Relaxed structures from a DFT study of the reaction N-H* + ZrCp(NMe2)3 → N-Zr(C5H5)(NMe2)2* + HNMe2 (first ligand exchange) on AlN(10-10), with one NH2 on each top Al and one H on each top N

They can include metastable forms and reference structures, such as a clean host or a free molecule. Learned potentials proposed many of the starting structures, and made any amorphous part.

A slab (Al48C11H59N63Zr), relaxed in r2SCAN+rVV10 with the first 72 atoms held:
182
Lattice="10.556 0 0 -4.6852 8.7729 0 0 0 35" pbc="T T F"
H 1.182 0.505 6
H 3.919 1.971 6
H 6.657 3.428 6
H -1.161 4.895 6
H 1.577 6.352 6
H 4.315 7.818 6
H 2.739 0.37 6.476
H 5.476 1.83 6.475
H 8.215 3.294 6.476
H 0.396 4.754 6.476
H 3.135 6.218 6.476
H 5.872 7.679 6.476
N 1.778 0.233 6.77
N 4.515 1.695 6.77
N 7.253 3.156 6.771
N -0.566 4.62 6.77
N 2.173 6.081 6.771
N 4.91 7.544 6.77
H 8.093 1.277 7.665
H 0.274 2.738 7.665
H 3.012 4.201 7.665
H 5.75 5.662 7.665
H -2.068 7.125 7.665
H 0.67 8.586 7.665
Al 1.391 0.721 8.49
Al 4.128 2.183 8.49
Al 6.866 3.645 8.49
Al -0.952 5.107 8.49
Al 1.786 6.569 8.49
Al 4.524 8.031 8.49
N 8.298 0.921 8.607
N 0.48 2.384 8.607
N 3.218 3.846 8.607
N 5.956 5.308 8.607
N -1.863 6.77 8.607
N 0.875 8.232 8.607
N 3.023 0.95 9.423
N 5.761 2.412 9.423
N -2.057 3.875 9.423
N 0.681 5.337 9.423
N 3.418 6.799 9.423
N -4.4 8.261 9.423
Al 6.633 0.752 9.457
Al 9.371 2.214 9.457
Al 1.553 3.676 9.457
Al 4.29 5.138 9.457
Al 7.028 6.6 9.457
Al -0.79 8.062 9.457
Al 0.003 0.001 11.213
N 6.924 0.212 11.232
Al 2.741 1.463 11.213
N -0.894 1.674 11.232
Al 5.479 2.925 11.213
N 1.843 3.136 11.232
Al -2.339 4.387 11.213
N 4.581 4.598 11.232
Al 0.398 5.849 11.213
N -3.237 6.06 11.232
Al 3.136 7.311 11.213
N -0.499 7.522 11.232
Al 5.278 0.001 12.131
N 1.648 0.213 12.116
Al 8.016 1.463 12.131
N 4.386 1.676 12.116
Al 0.198 2.925 12.131
N 7.124 3.138 12.116
Al 2.936 4.387 12.131
N -0.694 4.6 12.116
Al 5.673 5.849 12.131
N 2.043 6.062 12.116
Al -2.145 7.311 12.131
N 4.781 7.524 12.116
Al 1.368 0.729 13.901
N 8.292 0.942 13.922
Al 4.108 2.192 13.903
N 0.474 2.405 13.915
Al 6.849 3.659 13.903
N 3.213 3.869 13.917
Al -0.973 5.121 13.909
N 5.955 5.333 13.918
Al 1.762 6.581 13.908
N -1.862 6.794 13.926
Al 4.502 8.043 13.906
N 0.87 8.252 13.924
Al 6.646 0.727 14.825
N 3.016 0.933 14.788
Al -1.172 2.196 14.816
N 5.762 2.403 14.79
Al 1.563 3.659 14.815
N -2.063 3.872 14.813
Al 4.305 5.123 14.813
N 0.668 5.335 14.816
Al -3.507 6.58 14.826
N 3.407 6.796 14.808
Al -0.768 8.037 14.84
N 6.148 8.251 14.802
Al -0.007 0.028 16.572
N 6.913 0.206 16.629
Al 2.716 1.483 16.552
N 9.658 1.678 16.6
Al 5.47 2.957 16.556
N 1.835 3.135 16.59
Al 8.196 4.406 16.594
N 4.595 4.61 16.589
Al 0.393 5.866 16.602
N -3.222 6.069 16.619
Al 3.113 7.323 16.588
N -0.477 7.529 16.655
N 1.656 0.198 17.418
N 4.381 1.68 17.363
N 7.127 3.107 17.435
N 2.067 6.014 17.43
N 4.783 7.518 17.418
Al 8.027 1.438 17.527
Al 0.219 2.891 17.538
Al 2.972 4.331 17.534
N -0.691 4.575 17.452
Al 5.686 5.836 17.534
Al 5.28 0.04 17.572
Al -2.134 7.31 17.571
H 1.43 0.589 18.347
H 4.101 2.075 18.28
H 6.894 3.489 18.367
H -0.824 4.839 18.43
H 1.946 6.232 18.425
H 4.64 7.791 18.392
N 0.574 2.329 19.236
N 3.367 3.658 19.187
N 8.299 1.036 19.32
N 5.988 5.345 19.253
N -1.928 7.044 19.355
N 5.451 0.014 19.464
H 9.285 0.913 19.548
H 4.333 3.78 19.474
H 1.507 2.553 19.569
H 4.979 0.885 19.72
H 6.807 5.784 19.663
H 8.05 1.896 19.813
H 0.584 6.175 19.825
H 3.204 6.991 19.832
H 0.127 8.074 19.825
H 5.242 5.395 19.939
H -1.51 6.303 19.898
H -0.05 2.543 20.003
H 2.822 3.976 19.987
H -2.388 7.665 20.009
C 1.352 5.926 20.544
C 2.663 6.493 20.638
H 5.352 7.89 20.721
H 7.774 4.066 20.957
Zr 6.991 0.195 21.327
H 5.346 3.859 21.468
H 3.7 0.195 21.576
H 0.361 0.406 21.573
N 6.767 2.289 21.569
H 8.82 2.752 21.569
C 1.187 5.028 21.598
C 7.85 3.244 21.691
C 5.467 8.39 21.688
H 4.663 2.268 21.787
H 0.276 4.493 21.837
C 3.298 5.868 21.751
C 5.524 2.909 21.987
H 4.304 6.058 22.097
N 8.898 0.146 22.156
C 2.389 4.992 22.341
H 5.887 7.642 22.382
H -1.081 7.474 22.53
C -0.657 8.492 22.504
N 0.779 8.464 22.608
H 7.86 3.717 22.687
H 5.521 3.132 23.067
H 2.562 4.413 23.238
H 3.571 0.282 23.333
C 9.033 0.723 23.479
H -0.743 1.5 23.506
H 8.096 1.192 23.797
H 2.278 7.802 23.936
C 1.189 7.892 23.878
H 0.789 6.876 23.998
H 4.614 8.738 24.232
H 0.847 8.502 24.728

A slab (Al48C11H59N63Zr), relaxed in r2SCAN+rVV10 with the first 72 atoms held:
182
Lattice="10.556 0 0 -4.6852 8.7729 0 0 0 35" pbc="T T F"
H 1.182 0.505 6
H 3.919 1.971 6
H 6.657 3.428 6
H -1.161 4.895 6
H 1.577 6.352 6
H 4.315 7.818 6
H 2.739 0.37 6.476
H 5.476 1.83 6.475
H 8.215 3.294 6.476
H 0.396 4.754 6.476
H 3.135 6.218 6.476
H 5.872 7.679 6.476
N 1.778 0.233 6.77
N 4.515 1.695 6.77
N 7.253 3.156 6.771
N -0.566 4.62 6.77
N 2.173 6.081 6.771
N 4.91 7.544 6.77
H 8.093 1.277 7.665
H 0.274 2.738 7.665
H 3.012 4.201 7.665
H 5.75 5.662 7.665
H -2.068 7.125 7.665
H 0.67 8.586 7.665
Al 1.391 0.721 8.49
Al 4.128 2.183 8.49
Al 6.866 3.645 8.49
Al -0.952 5.107 8.49
Al 1.786 6.569 8.49
Al 4.524 8.031 8.49
N 8.298 0.921 8.607
N 0.48 2.384 8.607
N 3.218 3.846 8.607
N 5.956 5.308 8.607
N -1.863 6.77 8.607
N 0.875 8.232 8.607
N 3.023 0.95 9.423
N 5.761 2.412 9.423
N -2.057 3.875 9.423
N 0.681 5.337 9.423
N 3.418 6.799 9.423
N -4.4 8.261 9.423
Al 6.633 0.752 9.457
Al 9.371 2.214 9.457
Al 1.553 3.676 9.457
Al 4.29 5.138 9.457
Al 7.028 6.6 9.457
Al -0.79 8.062 9.457
Al 0.003 0.001 11.213
N 6.924 0.212 11.232
Al 2.741 1.463 11.213
N -0.894 1.674 11.232
Al 5.479 2.925 11.213
N 1.843 3.136 11.232
Al -2.339 4.387 11.213
N 4.581 4.598 11.232
Al 0.398 5.849 11.213
N -3.237 6.06 11.232
Al 3.136 7.311 11.213
N -0.499 7.522 11.232
Al 5.278 0.001 12.131
N 1.648 0.213 12.116
Al 8.016 1.463 12.131
N 4.386 1.676 12.116
Al 0.198 2.925 12.131
N 7.124 3.138 12.116
Al 2.936 4.387 12.131
N -0.694 4.6 12.116
Al 5.673 5.849 12.131
N 2.043 6.062 12.116
Al -2.145 7.311 12.131
N 4.781 7.524 12.116
Al 1.368 0.729 13.901
N 8.292 0.942 13.921
Al 4.108 2.192 13.903
N 0.474 2.405 13.915
Al 6.849 3.659 13.903
N 3.213 3.868 13.917
Al -0.973 5.121 13.909
N 5.955 5.334 13.918
Al 1.763 6.581 13.907
N -1.862 6.794 13.926
Al 4.502 8.043 13.906
N 0.87 8.253 13.924
Al 6.646 0.727 14.825
N 3.015 0.932 14.789
Al -1.171 2.196 14.816
N 5.762 2.403 14.79
Al 1.564 3.659 14.815
N -2.063 3.872 14.813
Al 4.306 5.123 14.814
N 0.669 5.335 14.816
Al -3.507 6.58 14.827
N 3.407 6.796 14.808
Al -0.767 8.037 14.84
N 6.148 8.251 14.802
Al -0.007 0.027 16.573
N 6.913 0.206 16.628
Al 2.717 1.483 16.552
N 9.658 1.678 16.6
Al 5.47 2.958 16.556
N 1.836 3.135 16.591
Al 8.196 4.407 16.593
N 4.595 4.61 16.59
Al 0.393 5.865 16.601
N -3.222 6.07 16.62
Al 3.113 7.323 16.587
N -0.476 7.529 16.655
N 1.656 0.197 17.42
N 4.381 1.681 17.364
N 7.127 3.108 17.434
N 2.068 6.014 17.431
N 4.783 7.518 17.419
Al 8.027 1.439 17.525
Al 0.22 2.892 17.539
Al 2.972 4.33 17.535
N -0.691 4.575 17.45
Al 5.687 5.836 17.535
Al 5.28 0.04 17.572
Al -2.132 7.309 17.572
H 1.431 0.585 18.35
H 4.101 2.074 18.28
H 6.894 3.491 18.365
H -0.826 4.839 18.428
H 1.945 6.233 18.425
H 4.638 7.794 18.392
N 0.571 2.334 19.237
N 3.368 3.658 19.189
N 8.3 1.039 19.318
N 5.993 5.342 19.253
N -1.923 7.041 19.355
N 5.459 0.014 19.463
H 9.288 0.926 19.544
H 4.333 3.779 19.477
H 1.508 2.548 19.568
H 4.984 0.882 19.725
H 6.816 5.775 19.661
H 8.047 1.9 19.809
H 0.589 6.169 19.815
H 3.214 6.967 19.835
H 0.143 8.071 19.829
H 5.251 5.39 19.943
H -1.484 6.311 19.895
H -0.048 2.56 20.005
H 2.821 3.976 19.988
H -2.384 7.657 20.012
C 1.349 5.925 20.544
C 2.663 6.484 20.642
H 5.329 7.855 20.691
H 7.806 4.046 20.925
Zr 7.012 0.193 21.32
H 0.382 0.357 21.517
H 5.374 3.852 21.472
H 3.695 0.186 21.558
N 6.8 2.286 21.588
H 8.854 2.745 21.562
C 1.169 5.04 21.606
C 7.886 3.242 21.679
C 5.474 8.358 21.654
H 4.702 2.267 21.848
H 0.251 4.516 21.845
C 3.286 5.866 21.767
C 5.564 2.915 22.013
N 8.926 0.143 22.146
H 4.291 6.049 22.115
H 5.894 7.604 22.341
C 2.365 5.004 22.359
H -1.073 7.482 22.539
C -0.653 8.501 22.493
N 0.783 8.483 22.585
H 7.903 3.74 22.662
H 5.583 3.168 23.086
H 3.578 0.303 23.315
H 2.526 4.435 23.265
C 9.107 0.723 23.461
H -0.64 1.471 23.468
H 8.194 1.226 23.793
H 2.302 7.881 23.918
C 1.211 7.953 23.867
H 0.829 6.935 24.019
H 4.677 8.734 24.214
H 0.867 8.582 24.703

A slab (Al48C11H59N63Zr), relaxed in r2SCAN+rVV10 with the first 72 atoms held:
182
Lattice="10.556 0 0 -4.6852 8.7729 0 0 0 35" pbc="T T F"
H 1.182 0.505 6
H 3.919 1.971 6
H 6.657 3.428 6
H -1.161 4.895 6
H 1.577 6.352 6
H 4.315 7.818 6
H 2.739 0.37 6.476
H 5.476 1.83 6.475
H 8.215 3.294 6.476
H 0.396 4.754 6.476
H 3.135 6.218 6.476
H 5.872 7.679 6.476
N 1.778 0.233 6.77
N 4.515 1.695 6.77
N 7.253 3.156 6.771
N -0.566 4.62 6.77
N 2.173 6.081 6.771
N 4.91 7.544 6.77
H 8.093 1.277 7.665
H 0.274 2.738 7.665
H 3.012 4.201 7.665
H 5.75 5.662 7.665
H -2.068 7.125 7.665
H 0.67 8.586 7.665
Al 1.391 0.721 8.49
Al 4.128 2.183 8.49
Al 6.866 3.645 8.49
Al -0.952 5.107 8.49
Al 1.786 6.569 8.49
Al 4.524 8.031 8.49
N 8.298 0.921 8.607
N 0.48 2.384 8.607
N 3.218 3.846 8.607
N 5.956 5.308 8.607
N -1.863 6.77 8.607
N 0.875 8.232 8.607
N 3.023 0.95 9.423
N 5.761 2.412 9.423
N -2.057 3.875 9.423
N 0.681 5.337 9.423
N 3.418 6.799 9.423
N -4.4 8.261 9.423
Al 6.633 0.752 9.457
Al 9.371 2.214 9.457
Al 1.553 3.676 9.457
Al 4.29 5.138 9.457
Al 7.028 6.6 9.457
Al -0.79 8.062 9.457
Al 0.003 0.001 11.213
N 6.924 0.212 11.232
Al 2.741 1.463 11.213
N -0.894 1.674 11.232
Al 5.479 2.925 11.213
N 1.843 3.136 11.232
Al -2.339 4.387 11.213
N 4.581 4.598 11.232
Al 0.398 5.849 11.213
N -3.237 6.06 11.232
Al 3.136 7.311 11.213
N -0.499 7.522 11.232
Al 5.278 0.001 12.131
N 1.648 0.213 12.116
Al 8.016 1.463 12.131
N 4.386 1.676 12.116
Al 0.198 2.925 12.131
N 7.124 3.138 12.116
Al 2.936 4.387 12.131
N -0.694 4.6 12.116
Al 5.673 5.849 12.131
N 2.043 6.062 12.116
Al -2.145 7.311 12.131
N 4.781 7.524 12.116
Al 1.37 0.732 13.904
N 8.292 0.941 13.925
Al 4.108 2.193 13.904
N 0.473 2.405 13.918
Al 6.849 3.657 13.902
N 3.211 3.867 13.917
Al -0.972 5.12 13.908
N 5.952 5.331 13.915
Al 1.764 6.581 13.906
N -1.863 6.794 13.923
Al 4.503 8.043 13.907
N 0.869 8.252 13.922
Al 6.645 0.724 14.824
N 3.016 0.938 14.797
Al -1.169 2.192 14.824
N 5.763 2.402 14.789
Al 1.563 3.658 14.82
N -2.062 3.866 14.806
Al 4.304 5.119 14.813
N 0.672 5.337 14.811
Al -3.511 6.579 14.818
N 3.409 6.795 14.81
Al -0.771 8.041 14.835
N -4.407 8.255 14.807
Al 0 0.027 16.581
N 6.909 0.195 16.625
Al 2.724 1.49 16.566
N 9.659 1.672 16.618
Al 5.472 2.954 16.556
N 1.829 3.133 16.598
Al 8.2 4.405 16.582
N 4.584 4.602 16.588
Al 0.388 5.874 16.592
N -3.236 6.062 16.602
Al 3.119 7.319 16.59
N -0.49 7.536 16.644
N 1.664 0.204 17.43
N 4.395 1.678 17.383
N 7.135 3.101 17.429
N -0.692 4.589 17.422
N 2.064 6.02 17.438
N 4.796 7.506 17.426
Al 8.017 1.428 17.522
Al 2.96 4.328 17.542
Al 5.686 5.817 17.529
Al 5.272 0.026 17.57
Al 0.202 2.914 17.553
Al -2.151 7.293 17.551
H 4.228 2.128 18.302
H 1.475 0.581 18.371
H 6.927 3.496 18.359
H -0.845 4.915 18.383
H 1.913 6.243 18.426
H 4.631 7.755 18.401
N 3.287 3.61 19.19
N 5.891 5.206 19.222
N 8.208 0.941 19.307
N 0.474 2.451 19.297
N -1.968 6.773 19.281
H 2.653 2.863 19.457
H 5.211 4.523 19.542
N 0.661 8.632 19.457
H 9.138 0.619 19.556
H -2.474 5.957 19.604
H 4.734 0.6 19.808
H 8.108 1.803 19.844
H -0.293 2.064 19.828
H 0.197 7.773 19.753
H 0.859 3.18 19.897
H 0.508 5.952 19.868
H 3.153 6.771 19.856
H 3.304 4.228 20
H 6.113 5.8 20.009
H -1.961 7.436 20.044
C 1.274 5.787 20.616
C 2.586 6.361 20.693
H 5.069 7.653 20.66
H 7.553 3.898 20.819
H 0.269 0.188 21.234
Zr 6.936 0.077 21.335
H 5.125 3.581 21.411
H 8.7 2.721 21.515
C 5.348 8.25 21.536
C 7.708 3.166 21.63
H -0.699 7.406 21.62
N 6.674 2.148 21.662
C 1.093 4.965 21.725
C 3.205 5.802 21.855
H 0.17 4.46 21.99
N 8.888 0.146 22.108
H 4.608 2.029 22.074
C 5.421 2.758 22.073
H 4.212 5.996 22.194
H 5.818 7.548 22.245
C 2.281 4.977 22.49
H 7.73 3.747 22.567
C -0.529 7.826 22.61
N 0.785 8.412 22.708
H -1.32 8.564 22.835
H -0.388 1.495 23.123
H 5.493 3.184 23.087
C 9.295 0.848 23.31
H -0.648 6.994 23.319
H 2.438 4.458 23.425
H 8.491 1.484 23.682
C 5.722 0.059 24.073
H 9.58 0.15 24.112
H 6.699 0.537 24.168
H 4.965 0.779 24.421
H 1.022 7.973 24.759

A slab (Al48C11H59N63Zr), relaxed in r2SCAN+rVV10 with the first 72 atoms held:
182
Lattice="10.556 0 0 -4.6852 8.7729 0 0 0 35" pbc="T T F"
H 1.182 0.505 6
H 3.92 1.971 6
H 6.657 3.428 6
H -1.161 4.895 6
H 1.577 6.352 6
H 4.315 7.818 6
H 2.739 0.37 6.476
H 5.476 1.83 6.475
H 8.215 3.294 6.476
H 0.396 4.754 6.476
H 3.135 6.218 6.476
H 5.872 7.679 6.476
N 1.778 0.233 6.77
N 4.515 1.695 6.77
N 7.253 3.156 6.77
N -0.566 4.62 6.77
N 2.173 6.081 6.771
N 4.91 7.544 6.77
H 8.093 1.277 7.665
H 0.274 2.738 7.665
H 3.012 4.201 7.665
H 5.75 5.662 7.665
H -2.068 7.125 7.665
H 0.67 8.586 7.665
Al 1.391 0.721 8.49
Al 4.128 2.183 8.49
Al 6.866 3.645 8.49
Al -0.952 5.107 8.49
Al 1.786 6.569 8.49
Al 4.524 8.031 8.49
N 8.298 0.921 8.608
N 0.48 2.384 8.607
N 3.218 3.846 8.607
N 5.956 5.308 8.607
N -1.863 6.77 8.607
N 0.875 8.232 8.607
N 3.023 0.95 9.423
N 5.761 2.412 9.423
N -2.057 3.875 9.423
N 0.681 5.337 9.423
N 3.418 6.799 9.423
N -4.4 8.261 9.423
Al 6.633 0.752 9.457
Al 9.371 2.214 9.457
Al 1.553 3.676 9.457
Al 4.29 5.138 9.457
Al 7.028 6.6 9.457
Al -0.79 8.062 9.457
Al 0.003 0.001 11.213
N 6.924 0.212 11.232
Al 2.741 1.463 11.213
N -0.894 1.674 11.232
Al 5.479 2.925 11.213
N 1.844 3.136 11.232
Al -2.339 4.387 11.213
N 4.581 4.598 11.232
Al 0.398 5.849 11.213
N -3.237 6.06 11.232
Al 3.136 7.311 11.213
N -0.499 7.522 11.232
Al 5.278 0.001 12.131
N 1.648 0.214 12.116
Al 8.016 1.463 12.131
N 4.386 1.676 12.116
Al 0.198 2.925 12.131
N 7.124 3.138 12.116
Al 2.936 4.387 12.131
N -0.694 4.6 12.116
Al 5.673 5.849 12.131
N 2.043 6.062 12.116
Al -2.145 7.311 12.131
N 4.781 7.524 12.116
Al 1.369 0.732 13.905
N 8.294 0.943 13.92
Al 4.107 2.193 13.906
N 0.477 2.407 13.919
Al 6.844 3.656 13.905
N 3.216 3.868 13.919
Al -0.973 5.119 13.906
N 5.952 5.331 13.92
Al 1.764 6.581 13.905
N -1.865 6.793 13.92
Al 4.502 8.042 13.906
N 0.872 8.255 13.921
Al 6.649 0.731 14.825
N 3.015 0.942 14.805
Al -1.17 2.194 14.819
N 5.753 2.404 14.804
Al 1.571 3.657 14.819
N -2.066 3.868 14.804
Al 4.308 5.118 14.823
N 0.672 5.33 14.805
Al -3.511 6.581 14.823
N 3.409 6.791 14.805
Al -0.773 8.042 14.824
N -4.407 8.254 14.804
Al 10.541 0.021 16.578
N 6.929 0.217 16.616
Al 2.725 1.482 16.58
N -0.888 1.681 16.606
Al 5.464 2.943 16.58
N 1.853 3.142 16.606
Al 8.195 4.409 16.578
N 4.591 4.604 16.611
Al 0.384 5.871 16.58
N -3.229 6.071 16.613
Al 3.117 7.33 16.581
N -0.491 7.529 16.616
N 1.649 0.193 17.433
N 4.391 1.649 17.429
N 7.129 3.112 17.429
N -0.694 4.58 17.424
N 2.049 6.032 17.433
N 4.781 7.504 17.423
Al 8.038 1.449 17.547
Al 0.216 2.917 17.525
Al 2.959 4.37 17.546
Al 5.69 5.843 17.543
Al -2.125 7.302 17.549
Al 0.613 8.76 17.552
H 1.443 0.548 18.375
H 4.176 2.02 18.364
H 6.919 3.487 18.364
H -0.896 4.918 18.373
H 1.841 6.401 18.371
H 4.579 7.852 18.369
N 3.362 3.84 19.249
N 8.437 0.946 19.26
N 0.575 2.445 19.256
N 6.091 5.369 19.254
N -1.751 6.83 19.279
N 1.017 8.256 19.264
H 9.402 1.084 19.545
H 4.331 3.957 19.53
H 1.523 2.631 19.569
H 7.038 5.562 19.565
H -0.782 6.896 19.568
H 1.969 8.427 19.573
H 7.853 1.222 20.038
H -0.051 2.784 19.976
H 5.467 5.498 20.039
H 2.806 4.093 20.059
H -2.316 7.161 20.051
H 0.402 8.412 20.051
H 3.277 1.082 20.715
H 6.75 3.239 20.654
H 0.718 5.134 20.792
H 2.914 6.332 20.839
H 5.531 1.982 20.873
C 6.198 2.66 21.409
H 0.932 1.846 21.711
C 3.031 1.137 21.767
C 0.877 4.938 21.867
C 2.976 6.06 21.905
H 6.937 2.048 21.96
H 0.332 4.031 22.132
H 6.824 5.155 22.054
N 2.28 4.814 22.191
H 4.037 5.99 22.165
C 1.793 1.567 22.295
N 5.469 3.541 22.295
H 0.416 5.779 22.409
H 2.55 6.896 22.482
H 4.91 0.496 22.785
C 6.377 4.535 22.847
C 3.887 0.835 22.853
Zr 3.519 3.369 23.016
H 7.213 4.06 23.386
H 5.861 5.194 23.546
C 1.879 1.533 23.705
C 3.174 1.08 24.052
H 1.099 1.814 24.399
H 2.139 5.582 24.839
N 3.735 4.231 24.875
H 3.555 0.955 25.055
H 5.383 2.981 25.261
C 2.866 5.174 25.542
C 4.722 3.682 25.781
H 3.439 6.01 25.971
H 5.359 4.473 26.205
H 2.313 4.707 26.373
H 4.261 3.147 26.626

A slab (Al48C9H52N62Zr), relaxed in r2SCAN+rVV10 with the first 72 atoms held:
172
Lattice="10.556 0 0 -4.6852 8.7729 0 0 0 35" pbc="T T F"
H 1.182 0.505 6
H 3.919 1.971 6
H 6.657 3.428 6
H -1.161 4.895 6
H 1.577 6.352 6
H 4.315 7.818 6
H 2.739 0.37 6.476
H 5.476 1.83 6.475
H 8.215 3.294 6.476
H 0.396 4.754 6.475
H 3.135 6.218 6.476
H 5.872 7.679 6.476
N 1.778 0.233 6.77
N 4.515 1.695 6.77
N 7.253 3.156 6.771
N -0.566 4.62 6.77
N 2.173 6.081 6.771
N 4.91 7.544 6.77
H 8.093 1.277 7.665
H 0.274 2.738 7.665
H 3.012 4.201 7.665
H 5.75 5.662 7.665
H -2.068 7.125 7.665
H 0.67 8.586 7.665
Al 1.391 0.721 8.49
Al 4.128 2.183 8.49
Al 6.866 3.645 8.49
Al -0.952 5.107 8.49
Al 1.786 6.569 8.49
Al 4.524 8.031 8.49
N 8.298 0.921 8.607
N 0.48 2.384 8.607
N 3.218 3.846 8.607
N 5.956 5.308 8.607
N -1.863 6.77 8.607
N 0.875 8.232 8.607
N 3.023 0.95 9.423
N 5.761 2.412 9.423
N -2.057 3.875 9.423
N 0.681 5.337 9.423
N 3.418 6.799 9.423
N -4.4 8.261 9.423
Al 6.633 0.752 9.457
Al 9.371 2.214 9.457
Al 1.553 3.676 9.457
Al 4.29 5.138 9.457
Al 7.028 6.6 9.457
Al -0.79 8.062 9.457
Al 0.003 0.001 11.213
N 6.924 0.212 11.232
Al 2.741 1.463 11.213
N -0.894 1.674 11.232
Al 5.479 2.925 11.213
N 1.843 3.136 11.232
Al -2.339 4.387 11.213
N 4.581 4.598 11.232
Al 0.398 5.849 11.213
N -3.237 6.06 11.232
Al 3.136 7.311 11.213
N -0.499 7.522 11.232
Al 5.278 0.001 12.131
N 1.648 0.213 12.116
Al 8.016 1.463 12.131
N 4.386 1.676 12.116
Al 0.198 2.925 12.131
N 7.124 3.138 12.116
Al 2.936 4.387 12.131
N -0.694 4.6 12.116
Al 5.673 5.849 12.131
N 2.043 6.062 12.116
Al -2.145 7.311 12.131
N 4.781 7.524 12.116
Al 1.369 0.732 13.906
N 8.296 0.944 13.917
Al 4.107 2.193 13.906
N 0.476 2.407 13.919
Al 6.846 3.658 13.904
N 3.212 3.867 13.919
Al -0.973 5.119 13.908
N 5.954 5.332 13.918
Al 1.763 6.58 13.905
N -1.864 6.794 13.923
Al 4.504 8.042 13.905
N 0.869 8.253 13.918
Al 6.65 0.732 14.812
N 3.017 0.94 14.808
Al -1.171 2.194 14.825
N 5.754 2.404 14.799
Al 1.567 3.655 14.822
N -2.065 3.869 14.805
Al 4.308 5.117 14.816
N 0.673 5.333 14.816
Al -3.511 6.582 14.824
N 3.408 6.788 14.799
Al -0.771 8.041 14.828
N -4.407 8.255 14.803
Al 10.538 0.025 16.579
N 6.924 0.211 16.594
Al 2.721 1.481 16.581
N -0.893 1.684 16.611
Al 5.473 2.946 16.575
N 1.845 3.139 16.61
Al 8.196 4.404 16.582
N 4.593 4.6 16.601
Al 0.382 5.87 16.593
N -3.226 6.069 16.614
Al 3.124 7.333 16.57
N -0.485 7.532 16.632
N 1.649 0.191 17.432
N 4.391 1.662 17.427
N 7.135 3.105 17.426
N -0.695 4.582 17.433
N 2.058 6.033 17.434
N 4.785 7.495 17.409
Al 5.311 0.014 17.528
Al 0.21 2.909 17.546
Al 2.967 4.356 17.527
Al 5.688 5.838 17.538
Al 8.027 1.424 17.565
Al -2.129 7.304 17.554
H 4.549 7.894 18.332
H 1.435 0.561 18.369
H 4.182 2.025 18.367
H 6.924 3.455 18.369
H -0.9 4.885 18.391
H 1.976 6.293 18.419
N 8.334 0.848 19.249
N 0.577 2.451 19.268
N 3.319 3.864 19.251
N 6.052 5.325 19.252
N -1.835 6.854 19.301
N 0.949 8.519 19.347
H 9.295 1.078 19.502
H 1.518 2.599 19.615
H 4.271 4.005 19.569
H 6.992 5.546 19.57
H 1.265 7.583 19.598
H -0.911 6.737 19.688
H 0.062 8.62 19.834
H -0.07 2.541 20.041
H 2.715 4.165 20.006
H 5.419 5.552 20.008
H -2.43 7.193 20.045
H 5.221 7.79 20.358
H 6.384 3.393 20.65
H 0.576 0.186 20.87
H 4.361 1.676 20.998
Zr 7.383 0.383 21.066
C 5.632 8.304 21.229
H 0.739 5.558 21.342
C 6.303 2.661 21.441
N 2.249 7.061 21.469
H 0.134 7.225 21.451
C 5.238 1.745 21.625
C 0.927 6.554 21.787
N 9.304 0.288 21.942
H 3.022 5.132 21.893
H 4.229 6.421 21.85
H 6.094 7.537 21.873
C 3.205 6.193 22.135
C 7.223 2.464 22.495
H 8.143 3.011 22.633
C 5.499 0.988 22.788
H 0.249 1.446 22.877
H 0.786 6.431 22.875
C 9.928 0.826 23.132
H 4.877 0.205 23.193
H 3.144 6.269 23.234
C 6.726 1.428 23.325
H 9.247 1.441 23.713
H 10.296 0.023 23.79
H 7.2 1.029 24.208
